Relaxed crystal structures

IrSbS3 (Pnma), relaxed in HSE06+D3:
{"group": "Pnma", "cell": {"a": 8.381, "b": 3.642, "c": 12.155}, "sites": [["Ir", "4c", 0.1713, 0.25, 0.0484], ["Sb", "4c", -0.0099, 0.25, 0.6745], ["S", "4c", 0.1648, 0.25, 0.4962], ["S", "4c", 0.3099, 0.25, 0.2138], ["S", "4c", 0.4923, 0.25, 0.601]]}

IrAsS3 (Pnma), relaxed in HSE06+D3:
{"group": "Pnma", "cell": {"a": 8.466, "b": 3.556, "c": 11.62}, "sites": [["Ir", "4c", 0.1727, 0.25, 0.0491], ["As", "4c", 0.0105, 0.25, 0.6742], ["S", "4c", 0.1614, 0.25, 0.4948], ["S", "4c", 0.3169, 0.25, 0.2164], ["S", "4c", 0.4913, 0.25, 0.6054]]}

YIrSe3 (Pnma), relaxed in HSE06+D3:
{"group": "Pnma", "cell": {"a": 8.157, "b": 3.854, "c": 12.6}, "sites": [["Ir", "4c", 0.1809, 0.25, 0.0427], ["Y", "4c", 0.9027, 0.25, 0.6725], ["Se", "4c", 0.1424, 0.25, 0.496], ["Se", "4c", 0.3214, 0.25, 0.2177], ["Se", "4c", 0.4846, 0.25, 0.6043]]}

YIrSe2S (Pnma), relaxed in HSE06+D3:
{"group": "Pnma", "cell": {"a": 8.076, "b": 3.767, "c": 12.447}, "sites": [["Ir", "4c", 0.1862, 0.25, 0.0398], ["Y", "4c", 0.9119, 0.25, 0.6638], ["S", "4c", 0.1451, 0.25, 0.4942], ["Se", "4c", 0.32, 0.25, 0.2194], ["Se", "4c", 0.4814, 0.25, 0.6054]]}

ThOsSe2S (Pnma), relaxed in HSE06+D3:
{"group": "Pnma", "cell": {"a": 8.131, "b": 3.926, "c": 12.387}, "sites": [["Os", "4c", 0.1912, 0.25, 0.0392], ["Th", "4c", 0.8955, 0.25, 0.6599], ["S", "4c", 0.1513, 0.25, 0.4977], ["Se", "4c", 0.3345, 0.25, 0.2197], ["Se", "4c", 0.4779, 0.25, 0.6019]]}

ScIrSeS2 (Pnma), relaxed in r2SCAN:
{"group": "Pnma", "cell": {"a": 8.145, "b": 3.677, "c": 11.845}, "sites": [["Ir", "4c", 0.182, 0.25, 0.0348], ["Sc", "4c", 0.9263, 0.25, 0.6683], ["S", "4c", 0.1419, 0.25, 0.4888], ["Se", "4c", 0.3193, 0.25, 0.2223], ["S", "4c", 0.4738, 0.25, 0.6042]]}

YRhSe2S (Pnma), relaxed in HSE06+D3:
{"group": "Pnma", "cell": {"a": 7.97, "b": 3.755, "c": 12.542}, "sites": [["Rh", "4c", 0.1822, 0.25, 0.0423], ["Y", "4c", 0.9138, 0.25, 0.6631], ["S", "4c", 0.1478, 0.25, 0.4935], ["Se", "4c", 0.3165, 0.25, 0.219], ["Se", "4c", 0.486, 0.25, 0.6074]]}

YIrTeS2 (Pnma), relaxed in r2SCAN:
{"group": "Pnma", "cell": {"a": 8.424, "b": 3.823, "c": 12.89}, "sites": [["Ir", "4c", 0.1739, 0.25, 0.0371], ["Y", "4c", 0.9069, 0.25, 0.6558], ["S", "4c", 0.1563, 0.25, 0.4945], ["Te", "4c", 0.3193, 0.25, 0.2197], ["S", "4c", 0.4779, 0.25, 0.5973]]}

LaIrSe2S (Pnma), relaxed in HSE06+D3:
{"group": "Pnma", "cell": {"a": 8.014, "b": 3.851, "c": 13.136}, "sites": [["Ir", "4c", 0.1802, 0.25, 0.046], ["La", "4c", 0.8981, 0.25, 0.6621], ["S", "4c", 0.1564, 0.25, 0.4985], ["Se", "4c", 0.3224, 0.25, 0.2144], ["Se", "4c", 0.4923, 0.25, 0.6021]]}

LuIrSe2S (Pnma), relaxed in HSE06+D3:
{"group": "Pnma", "cell": {"a": 8.093, "b": 3.743, "c": 12.251}, "sites": [["Ir", "4c", 0.1874, 0.25, 0.0384], ["Lu", "4c", 0.9173, 0.25, 0.6635], ["S", "4c", 0.1428, 0.25, 0.4929], ["Se", "4c", 0.3188, 0.25, 0.2211], ["Se", "4c", 0.4792, 0.25, 0.6063]]}

ScIrSeS2 (Pnma), relaxed in HSE06+D3:
{"group": "Pnma", "cell": {"a": 8.02, "b": 3.666, "c": 11.827}, "sites": [["Ir", "4c", 0.1911, 0.25, 0.0363], ["Sc", "4c", 0.9455, 0.25, 0.6622], ["S", "4c", 0.1407, 0.25, 0.4854], ["S", "4c", 0.3286, 0.25, 0.2137], ["Se", "4c", 0.4775, 0.25, 0.6105]]}

YIrSeS2 (Pnma), relaxed in HSE06+D3:
{"group": "Pnma", "cell": {"a": 8.01, "b": 3.711, "c": 12.155}, "sites": [["Ir", "4c", 0.1789, 0.25, 0.0398], ["Y", "4c", 0.9132, 0.25, 0.6697], ["S", "4c", 0.1478, 0.25, 0.4941], ["Se", "4c", 0.3186, 0.25, 0.2215], ["S", "4c", 0.4798, 0.25, 0.6013]]}
